Relaxed structures: amorphous B0.8Ba0.2O1.02N0.25 on 4H-SiC

The learned potential PET-MAD made the insulator by melting and quenching. DFT then relaxed each cell, the stacks only partly.

A periodic stack with two interfaces, and hydrogen caps where the channel is cut (B41Ba10C120H24N15O61Si120), relaxed in r2SCAN:
391
Lattice="9.2284 5.328 0 -9.2284 5.328 0 0 0 47.5058" pbc="T T T"
Si 3.068 5.338 0.037
Si -0.044 5.356 0.01
Si 6.121 5.365 0.028
Si -1.551 2.678 0.065
Si 4.649 2.695 0.051
C 1.525 9.752 0.517
C -0.022 1.776 0.64
C -4.641 4.424 0.59
C 1.518 4.413 0.551
C 7.671 4.433 0.556
C -6.131 7.113 0.632
C -3.05 7.078 0.55
C 3.096 7.109 0.632
C -3.067 1.779 0.702
C -1.54 4.441 0.673
C 4.603 4.454 0.658
C 0.006 7.098 0.717
Si -3.076 1.776 2.542
Si -0.007 1.779 2.52
Si 3.08 1.779 2.515
Si -4.622 4.433 2.498
Si -1.537 4.443 2.53
Si 1.532 4.431 2.487
Si 4.61 4.446 2.529
Si -3.065 7.091 2.488
Si 0.001 7.103 2.541
Si 3.083 7.11 2.513
Si -1.54 9.766 2.487
Si 1.536 9.76 2.475
C -1.538 0.888 3.142
C 1.538 0.888 3.142
C -6.152 3.552 3.142
C -3.076 3.552 3.142
C 0 3.552 3.142
C 3.076 3.552 3.142
C 6.152 3.552 3.142
C -4.614 6.216 3.142
C -1.538 6.216 3.142
C 1.538 6.216 3.142
C 4.614 6.216 3.142
C 0 8.88 3.142
Si -1.538 0.888 5.036
Si 1.538 0.888 5.036
Si -6.152 3.552 5.036
Si -3.076 3.552 5.036
Si 0 3.552 5.036
Si 3.076 3.552 5.036
Si 6.152 3.552 5.036
Si -4.614 6.216 5.036
Si -1.538 6.216 5.036
Si 1.538 6.216 5.036
Si 4.614 6.216 5.036
Si 0 8.88 5.036
C -3.076 1.776 5.666
C 0 1.776 5.666
C 3.076 1.776 5.666
C -7.69 4.44 5.666
C -4.614 4.44 5.666
C -1.538 4.44 5.666
C 1.538 4.44 5.666
C 4.614 4.44 5.666
C 7.69 4.44 5.666
C -3.076 7.104 5.666
C 0 7.104 5.666
C 3.076 7.104 5.666
Si -3.076 1.776 7.554
Si 0 1.776 7.554
Si 3.076 1.776 7.554
Si -7.69 4.44 7.554
Si -4.614 4.44 7.554
Si -1.538 4.44 7.554
Si 1.538 4.44 7.554
Si 4.614 4.44 7.554
Si 7.69 4.44 7.554
Si -3.076 7.104 7.554
Si 0 7.104 7.554
Si 3.076 7.104 7.554
C 0 0 8.178
C -4.614 2.664 8.178
C -1.538 2.664 8.178
C 1.538 2.664 8.178
C 4.614 2.664 8.178
C -6.152 5.328 8.178
C -3.076 5.328 8.178
C 0 5.328 8.178
C 3.076 5.328 8.178
C 6.152 5.328 8.178
C -1.538 7.992 8.178
C 1.538 7.992 8.178
Si 0 0 10.071
Si -4.614 2.664 10.071
Si -1.538 2.664 10.071
Si 1.538 2.664 10.071
Si 4.614 2.664 10.071
Si -6.152 5.328 10.071
Si -3.076 5.328 10.071
Si 0 5.328 10.071
Si 3.076 5.328 10.071
Si 6.152 5.328 10.071
Si -1.538 7.992 10.071
Si 1.538 7.992 10.071
C -3.076 1.776 10.702
C 0 1.776 10.702
C 3.076 1.776 10.702
C -7.69 4.44 10.702
C -4.614 4.44 10.702
C -1.538 4.44 10.702
C 1.538 4.44 10.702
C 4.614 4.44 10.702
C 7.69 4.44 10.702
C -3.076 7.104 10.702
C 0 7.104 10.702
C 3.076 7.104 10.702
H -3.076 1.776 11.772
H 0 1.776 11.772
H 3.076 1.776 11.772
H -7.69 4.44 11.772
H -4.614 4.44 11.772
H -1.538 4.44 11.772
H 1.538 4.44 11.772
H 4.614 4.44 11.772
H 7.69 4.44 11.772
H -3.076 7.104 11.772
H 0 7.104 11.772
H 3.076 7.104 11.772
H -3.076 1.776 15.632
H 0 1.776 15.632
H 3.076 1.776 15.632
H -7.69 4.44 15.632
H -4.614 4.44 15.632
H -1.538 4.44 15.632
H 1.538 4.44 15.632
H 4.614 4.44 15.632
H 7.69 4.44 15.632
H -3.076 7.104 15.632
H 0 7.104 15.632
H 3.076 7.104 15.632
C -3.076 1.776 16.702
C 0 1.776 16.702
C 3.076 1.776 16.702
C -7.69 4.44 16.702
C -4.614 4.44 16.702
C -1.538 4.44 16.702
C 1.538 4.44 16.702
C 4.614 4.44 16.702
C 7.69 4.44 16.702
C -3.076 7.104 16.702
C 0 7.104 16.702
C 3.076 7.104 16.702
Si 0 0 17.333
Si -4.614 2.664 17.333
Si -1.538 2.664 17.333
Si 1.538 2.664 17.333
Si 4.614 2.664 17.333
Si -6.152 5.328 17.333
Si -3.076 5.328 17.333
Si 0 5.328 17.333
Si 3.076 5.328 17.333
Si 6.152 5.328 17.333
Si -1.538 7.992 17.333
Si 1.538 7.992 17.333
C 0 0 19.227
C -4.614 2.664 19.227
C -1.538 2.664 19.227
C 1.538 2.664 19.227
C 4.614 2.664 19.227
C -6.152 5.328 19.227
C -3.076 5.328 19.227
C 0 5.328 19.227
C 3.076 5.328 19.227
C 6.152 5.328 19.227
C -1.538 7.992 19.227
C 1.538 7.992 19.227
Si -3.076 1.776 19.85
Si 0 1.776 19.85
Si 3.076 1.776 19.85
Si -7.69 4.44 19.85
Si -4.614 4.44 19.85
Si -1.538 4.44 19.85
Si 1.538 4.44 19.85
Si 4.614 4.44 19.85
Si 7.69 4.44 19.85
Si -3.076 7.104 19.85
Si 0 7.104 19.85
Si 3.076 7.104 19.85
C -3.076 1.776 21.738
C 0 1.776 21.738
C 3.076 1.776 21.738
C -7.69 4.44 21.738
C -4.614 4.44 21.738
C -1.538 4.44 21.738
C 1.538 4.44 21.738
C 4.614 4.44 21.738
C 7.69 4.44 21.738
C -3.076 7.104 21.738
C 0 7.104 21.738
C 3.076 7.104 21.738
Si -1.538 0.888 22.369
Si 1.538 0.888 22.369
Si -6.152 3.552 22.369
Si -3.076 3.552 22.369
Si 0 3.552 22.369
Si 3.076 3.552 22.369
Si 6.152 3.552 22.369
Si -4.614 6.216 22.369
Si -1.538 6.216 22.369
Si 1.538 6.216 22.369
Si 4.614 6.216 22.369
Si 0 8.88 22.369
C -1.538 0.888 24.262
C 1.538 0.888 24.262
C -6.152 3.552 24.262
C -3.076 3.552 24.262
C 0 3.552 24.262
C 3.076 3.552 24.262
C 6.152 3.552 24.262
C -4.614 6.216 24.262
C -1.538 6.216 24.262
C 1.538 6.216 24.262
C 4.614 6.216 24.262
C 0 8.88 24.262
Si -1.526 4.456 24.849
Si 6.152 7.101 24.84
Si -0.002 1.775 24.891
Si -4.616 4.43 24.9
Si 1.535 4.43 24.878
Si 4.604 4.437 24.917
Si 7.694 4.442 24.908
Si -7.699 4.451 24.898
Si -6.145 7.105 24.934
Si -3.079 7.098 24.895
Si -0.001 7.11 24.882
Si 3.077 7.093 24.897
C -3.065 1.777 26.678
C 1.523 4.402 26.732
C -1.503 4.497 26.696
C -0.021 1.785 26.785
C -4.614 4.404 26.828
C 4.59 4.441 26.844
C 7.681 4.442 26.825
C -7.716 4.481 26.788
C -3.083 7.08 26.789
C -0.004 7.133 26.761
C 3.065 7.076 26.792
C -6.13 7.101 26.91
Si -1.56 2.729 27.244
Si 1.506 2.655 27.447
Si -6.16 5.295 27.428
Si -3.044 5.293 27.361
Si 0.05 5.361 27.365
Si 6.14 5.362 27.356
Si 4.64 7.911 27.382
Si -1.547 7.979 27.401
Si 1.528 8.016 27.358
Si -0.036 0.039 27.488
Si 2.993 5.289 27.452
Si -4.551 8.001 27.507
O -1.783 3.006 28.831
O -2.906 5.114 29.026
O 0.249 5.471 28.972
O 6.099 5.607 28.98
O 4.858 7.675 29.024
O -1.658 7.886 29.026
N 1.674 8.238 29.036
O -0.077 0.119 29.122
O 1.442 2.557 29.071
O -6.173 5.061 29.119
O 2.701 5.163 29.059
N -4.166 8.012 29.259
B -6.717 3.918 29.625
B -2.215 4.056 29.601
B 5.795 6.797 29.6
B 1.428 5.255 29.839
B -2.73 7.624 29.852
B 0.664 2.961 30.183
B 4.559 3.493 30.259
B 1.978 7.596 30.288
B -0.064 0.682 30.399
N -0.345 2.088 30.697
O 1.031 4.166 30.722
O 1.639 6.417 30.798
O 6.315 7.001 30.832
O -2.077 3.936 30.947
O 2.786 8.637 30.864
O -2.651 7.152 31.071
B -1.733 2.453 31.342
O 4.292 4.1 31.298
O -8.893 5.205 31.429
Ba -4.557 5.489 31.559
Ba -0.483 5.867 32.507
B -8.394 5.623 32.697
O -1.816 2.28 32.756
Ba 4.842 6.173 33
N -7.165 5.061 33.107
B -0.598 2.366 33.442
O 0.209 1.216 33.491
B -6.491 4.027 33.507
O 3.612 8.476 33.808
O 1.975 4.856 33.945
O -3.851 6.146 33.939
N -0.191 3.587 34.007
B 1.131 3.78 34.355
B 2.893 4.21 34.864
B -4.695 6.166 34.883
O -0.17 7.085 34.97
N 4.189 4.585 35.092
O 2.018 3.148 35.266
B 0.511 8.025 35.484
O 5.716 6.368 35.649
O -5.488 6.037 35.845
B 4.558 5.63 35.928
O 1.195 8.981 35.928
B -2.416 1.552 36.498
Ba -5.167 3.42 36.605
O -2.486 2.865 36.794
Ba -0.9 5.016 36.863
O 7.725 5.984 36.922
O 3.706 6.141 36.93
Ba 1.171 0.956 37.076
B 3.335 5.168 37.899
O 1.972 4.86 37.95
Ba -2.549 9.124 38.026
O -0.548 7.13 38.24
O -3.777 4.89 38.336
O 0.329 3.258 38.444
N 4.323 4.532 38.623
B 1.559 3.748 38.684
O -6.126 4.719 38.833
B 0.171 7.926 39.035
O 1.494 8.254 38.953
B -4.765 4.678 39.196
B 4.02 3.436 39.477
N 2.529 3.082 39.583
B 1.995 9.457 39.641
Ba -2.077 2.883 39.663
O -8.329 5.128 39.685
O -0.622 8.671 40.015
O -4.255 8.021 40.072
B -0.365 10.086 40.12
O -4.455 4.104 40.446
N 7.816 5.632 40.426
B 2.019 2.46 40.697
O 2.483 9.114 40.995
B -5.399 3.521 41.29
O -1.483 4.85 41.328
B 6.814 5.654 41.384
O 5.871 6.698 41.448
Ba -2.528 7.213 41.629
N 1.527 1.967 41.776
B -0.544 4.329 42.095
O 6.636 4.657 42.375
O -0.565 3.001 42.542
O 0.588 5.042 42.502
N 4.146 8.145 42.468
B 5.067 7.103 42.56
B 0.489 2.122 42.687
B 5.692 4.853 43.354
B 0.798 6 43.403
Ba 1.979 9.17 43.588
O 5.13 3.656 43.748
N 5.287 6.202 43.748
O 0.404 1.229 43.789
O 2.091 6.135 43.888
O -0.166 6.879 43.887
O 3.465 2.042 44.236
B 4.446 2.914 44.639
B 0.497 1.29 45.14
B 5.374 6.537 45.13
B 2.227 6.396 45.231
B -6.491 6.845 45.274
B -0.116 6.978 45.36
N -4.196 2.565 45.724
B -3.016 3.446 45.704
O -0.083 0.246 45.834
N 1.518 2.157 45.784
O -6.118 5.605 45.804
N 1.421 7.474 45.795
O -1.763 2.843 45.922
O -3.115 4.82 45.883
O 3.058 5.527 45.905
O 5.943 5.544 45.923
O -0.2 5.604 45.914
O -1.138 7.868 45.866
O 4.78 2.877 45.952
Si -0.032 0.022 47.476
Si 1.522 2.595 47.476
Si -6.151 5.349 47.482
Si -3.074 5.271 47.488
Si 1.524 7.904 47.479
Si -1.47 7.966 47.466
Si 4.646 7.954 47.478

A periodic stack with two interfaces, and hydrogen caps where the channel is cut (B41Ba10C120H24N15O61Si120), relaxed in r2SCAN:
391
Lattice="9.2284 5.328 0 -9.2284 5.328 0 0 0 49.3673" pbc="T T T"
Si 0.053 0.05 0.008
Si -4.578 2.658 0.048
Si 1.461 2.685 0.005
Si 3.134 5.334 0.028
Si -6.068 5.374 -0.003
Si -1.59 2.643 0.052
Si 4.569 2.666 0.07
Si -3.054 5.324 0.077
Si 6.13 5.298 0.085
C 0.005 7.102 0.534
C 3.025 1.794 0.641
C -1.508 4.438 0.608
C -7.643 4.463 0.571
C 1.578 4.453 0.613
C 7.722 4.457 0.563
C -3.082 7.116 0.586
C 3.096 7.112 0.598
C -0.037 1.793 0.672
C -4.593 4.428 0.666
C 4.619 4.415 0.699
C 6.14 7.075 0.692
Si -0.009 1.777 2.534
Si 3.059 1.777 2.523
Si -7.679 4.443 2.483
Si -4.618 4.434 2.535
Si -1.529 4.441 2.512
Si 1.548 4.443 2.509
Si -3.072 7.109 2.496
Si -0.001 7.103 2.456
Si 3.077 7.106 2.498
Si 6.15 7.096 2.549
Si -1.528 9.769 2.486
Si 4.613 4.433 2.552
C -1.538 0.888 3.142
C 1.538 0.888 3.142
C -6.152 3.552 3.142
C -3.076 3.552 3.142
C 0 3.552 3.142
C 3.076 3.552 3.142
C 6.152 3.552 3.142
C -4.614 6.216 3.142
C -1.538 6.216 3.142
C 1.538 6.216 3.142
C 4.614 6.216 3.142
C 0 8.88 3.142
Si -1.538 0.888 5.036
Si 1.538 0.888 5.036
Si -6.152 3.552 5.036
Si -3.076 3.552 5.036
Si 0 3.552 5.036
Si 3.076 3.552 5.036
Si 6.152 3.552 5.036
Si -4.614 6.216 5.036
Si -1.538 6.216 5.036
Si 1.538 6.216 5.036
Si 4.614 6.216 5.036
Si 0 8.88 5.036
C -3.076 1.776 5.666
C 0 1.776 5.666
C 3.076 1.776 5.666
C -7.69 4.44 5.666
C -4.614 4.44 5.666
C -1.538 4.44 5.666
C 1.538 4.44 5.666
C 4.614 4.44 5.666
C 7.69 4.44 5.666
C -3.076 7.104 5.666
C 0 7.104 5.666
C 3.076 7.104 5.666
Si -3.076 1.776 7.554
Si 0 1.776 7.554
Si 3.076 1.776 7.554
Si -7.69 4.44 7.554
Si -4.614 4.44 7.554
Si -1.538 4.44 7.554
Si 1.538 4.44 7.554
Si 4.614 4.44 7.554
Si 7.69 4.44 7.554
Si -3.076 7.104 7.554
Si 0 7.104 7.554
Si 3.076 7.104 7.554
C 0 0 8.178
C -4.614 2.664 8.178
C -1.538 2.664 8.178
C 1.538 2.664 8.178
C 4.614 2.664 8.178
C -6.152 5.328 8.178
C -3.076 5.328 8.178
C 0 5.328 8.178
C 3.076 5.328 8.178
C 6.152 5.328 8.178
C -1.538 7.992 8.178
C 1.538 7.992 8.178
Si 0 0 10.071
Si -4.614 2.664 10.071
Si -1.538 2.664 10.071
Si 1.538 2.664 10.071
Si 4.614 2.664 10.071
Si -6.152 5.328 10.071
Si -3.076 5.328 10.071
Si 0 5.328 10.071
Si 3.076 5.328 10.071
Si 6.152 5.328 10.071
Si -1.538 7.992 10.071
Si 1.538 7.992 10.071
C -3.076 1.776 10.702
C 0 1.776 10.702
C 3.076 1.776 10.702
C -7.69 4.44 10.702
C -4.614 4.44 10.702
C -1.538 4.44 10.702
C 1.538 4.44 10.702
C 4.614 4.44 10.702
C 7.69 4.44 10.702
C -3.076 7.104 10.702
C 0 7.104 10.702
C 3.076 7.104 10.702
H -3.076 1.776 11.772
H 0 1.776 11.772
H 3.076 1.776 11.772
H -7.69 4.44 11.772
H -4.614 4.44 11.772
H -1.538 4.44 11.772
H 1.538 4.44 11.772
H 4.614 4.44 11.772
H 7.69 4.44 11.772
H -3.076 7.104 11.772
H 0 7.104 11.772
H 3.076 7.104 11.772
H -3.076 1.776 15.632
H 0 1.776 15.632
H 3.076 1.776 15.632
H -7.69 4.44 15.632
H -4.614 4.44 15.632
H -1.538 4.44 15.632
H 1.538 4.44 15.632
H 4.614 4.44 15.632
H 7.69 4.44 15.632
H -3.076 7.104 15.632
H 0 7.104 15.632
H 3.076 7.104 15.632
C -3.076 1.776 16.702
C 0 1.776 16.702
C 3.076 1.776 16.702
C -7.69 4.44 16.702
C -4.614 4.44 16.702
C -1.538 4.44 16.702
C 1.538 4.44 16.702
C 4.614 4.44 16.702
C 7.69 4.44 16.702
C -3.076 7.104 16.702
C 0 7.104 16.702
C 3.076 7.104 16.702
Si 0 0 17.333
Si -4.614 2.664 17.333
Si -1.538 2.664 17.333
Si 1.538 2.664 17.333
Si 4.614 2.664 17.333
Si -6.152 5.328 17.333
Si -3.076 5.328 17.333
Si 0 5.328 17.333
Si 3.076 5.328 17.333
Si 6.152 5.328 17.333
Si -1.538 7.992 17.333
Si 1.538 7.992 17.333
C 0 0 19.227
C -4.614 2.664 19.227
C -1.538 2.664 19.227
C 1.538 2.664 19.227
C 4.614 2.664 19.227
C -6.152 5.328 19.227
C -3.076 5.328 19.227
C 0 5.328 19.227
C 3.076 5.328 19.227
C 6.152 5.328 19.227
C -1.538 7.992 19.227
C 1.538 7.992 19.227
Si -3.076 1.776 19.85
Si 0 1.776 19.85
Si 3.076 1.776 19.85
Si -7.69 4.44 19.85
Si -4.614 4.44 19.85
Si -1.538 4.44 19.85
Si 1.538 4.44 19.85
Si 4.614 4.44 19.85
Si 7.69 4.44 19.85
Si -3.076 7.104 19.85
Si 0 7.104 19.85
Si 3.076 7.104 19.85
C -3.076 1.776 21.738
C 0 1.776 21.738
C 3.076 1.776 21.738
C -7.69 4.44 21.738
C -4.614 4.44 21.738
C -1.538 4.44 21.738
C 1.538 4.44 21.738
C 4.614 4.44 21.738
C 7.69 4.44 21.738
C -3.076 7.104 21.738
C 0 7.104 21.738
C 3.076 7.104 21.738
Si -1.538 0.888 22.369
Si 1.538 0.888 22.369
Si -6.152 3.552 22.369
Si -3.076 3.552 22.369
Si 0 3.552 22.369
Si 3.076 3.552 22.369
Si 6.152 3.552 22.369
Si -4.614 6.216 22.369
Si -1.538 6.216 22.369
Si 1.538 6.216 22.369
Si 4.614 6.216 22.369
Si 0 8.88 22.369
C -1.538 0.888 24.262
C 1.538 0.888 24.262
C -6.152 3.552 24.262
C -3.076 3.552 24.262
C 0 3.552 24.262
C 3.076 3.552 24.262
C 6.152 3.552 24.262
C -4.614 6.216 24.262
C -1.538 6.216 24.262
C 1.538 6.216 24.262
C 4.614 6.216 24.262
C 0 8.88 24.262
Si -1.536 4.44 24.834
Si -0.001 1.788 24.886
Si -4.604 4.443 24.864
Si 1.543 4.432 24.895
Si -6.153 7.096 24.863
Si -3.078 7.11 24.91
Si -0.01 7.102 24.888
Si 3.058 7.094 24.935
Si 6.147 7.102 24.904
Si -1.538 9.765 24.868
Si 1.534 9.765 24.879
Si 4.605 4.45 24.967
C -4.584 4.448 26.737
C -1.54 4.449 26.654
C 7.7 4.446 26.716
C -6.159 7.061 26.722
C -0.016 1.805 26.782
C 1.536 4.404 26.754
C -3.097 7.125 26.849
C -0.048 7.09 26.771
C 6.125 7.113 26.833
C 1.521 9.767 26.775
C 3.011 7.104 26.885
C 4.591 4.468 26.975
Si -0.008 0.029 27.332
Si -6.141 5.286 27.316
Si -0.011 5.283 27.33
Si 1.564 2.63 27.385
Si 4.546 2.639 27.421
Si -1.558 2.733 27.359
Si -3.011 5.319 27.36
Si -1.547 8.037 27.432
Si 1.427 7.999 27.43
Si 4.562 8.018 27.353
Si 6.232 5.338 27.471
Si 2.924 5.314 27.662
O -0.019 0.141 28.974
O 1.835 2.421 29.01
O -4.806 2.947 29.018
O -1.64 3.013 28.978
O -6.016 5.061 28.98
N -0.131 5.05 29.021
O -2.691 5.195 28.983
O -4.941 7.764 29.053
O 1.048 8.108 29.051
N 6.709 5.357 29.166
N -1.481 8.29 29.2
N 2.454 5.236 29.309
B -1.457 4.425 29.448
B -5.336 4.072 29.601
B 3.032 2.329 29.72
B 8.087 5.809 29.704
B 6.777 4.01 29.847
B 1.13 4.974 29.759
B -0.131 8.25 29.756
O -1.04 0.978 30.926
O -5.026 4.208 30.937
O -1.55 4.391 30.915
O 3.07 2.116 31.043
O 6.129 3.836 30.979
Ba 5.829 7.216 31.032
O 0.031 8.43 31.128
O 0.868 4.533 31.154
Ba -3.287 6.639 31.155
B -0.388 4.203 31.61
B -5.572 4.473 32.172
Ba 3.532 4.392 32.275
Ba 0.991 1.094 32.444
O 3.404 7.027 32.424
B -0.042 7.934 32.384
O -6.748 3.903 32.578
B 2.373 7.808 32.627
O -0.5 3.595 32.843
O -4.904 5.356 32.917
O 1.067 7.419 33.01
O -1.231 7.873 33.079
O -2.803 3.332 33.499
O 7.685 4.808 33.542
B -2.163 8.888 33.478
B -1.466 2.869 33.56
N -3.46 8.599 33.923
O 1.94 3.342 34.125
O -2.995 6.128 34.127
N -1.078 1.732 34.243
B -4.338 5.503 34.259
B 7.491 5.84 34.437
B -3.778 7.33 34.361
B -3.763 3.154 34.493
B 1.042 3.822 34.855
O -4.925 6.7 34.913
O -4.395 4.26 34.99
O 5.062 7.277 34.958
O 6.641 5.594 35.545
B 5.339 6.038 35.478
O 0.136 4.265 35.631
Ba -0.91 6.722 35.768
O 4.305 5.286 35.919
O 0.236 10.35 36.058
B 1.089 9.823 36.792
Ba -0.783 2.038 37.027
B 3.845 5.254 37.237
O 1.929 1.888 37.365
B 2.486 3.032 37.415
Ba -4.926 5.5 37.471
N 2.97 4.218 37.648
O -2.675 7.08 37.587
N 1.99 9.164 37.55
B 1.519 7.906 37.729
O 0.916 6.825 37.759
O -3.407 2.989 37.949
B 5.086 7.291 38.08
N 4.321 6.219 38.191
B -3.327 7.692 38.582
O 8.034 5.569 38.879
B 7.275 4.601 39.006
O -4.49 7.389 39.155
O -2.732 8.938 39.18
Ba 3.711 4.343 40.263
O 5.486 5.91 41.151
B 6.32 6.143 42.03
O 2.384 5.136 42.487
N 7.289 6.323 42.923
B -1.003 1.83 43.243
B 1.64 5.617 43.345
O -0.089 2.67 43.547
O -1.442 7.389 43.852
B -0.039 7.44 43.983
N 0.611 6.069 44.135
O -3.526 6.398 44.065
O 0.551 8.589 44.079
B -2.164 6.298 44.224
O 4.193 7.311 44.407
O -1.552 5.216 44.806
B -0.185 5.061 44.866
B 0.296 2.612 44.987
B -4.323 6.106 45.129
B 4.96 6.703 45.251
N 0.368 1.375 45.596
N 0.406 3.926 45.561
Ba 2.562 8.864 45.591
O -5.14 7.061 45.673
O -3.075 1.934 45.842
Ba 7.734 4.517 45.794
O -4.216 4.885 45.755
O 4.709 5.387 45.761
B 0.582 1.459 46.985
B 0.611 3.928 47.002
B -3.056 2.387 47.12
B -4.307 5.077 47.14
B 4.622 5.275 47.125
B -5.339 6.969 47.055
N -5.589 5.624 47.648
O -1.613 8.124 47.618
O 0.227 0.306 47.737
O -4.296 2.683 47.74
N 1.082 2.692 47.652
O 0.213 5.055 47.695
O 1.667 8.057 47.671
O -1.858 2.54 47.775
O 4.314 2.7 47.782
O -3.136 5.158 47.797
O 3.412 5.308 47.756
O 5.849 5.279 47.803
Si -1.532 8.009 49.198
Si 1.56 8.005 49.245
Si 0.051 5.316 49.325
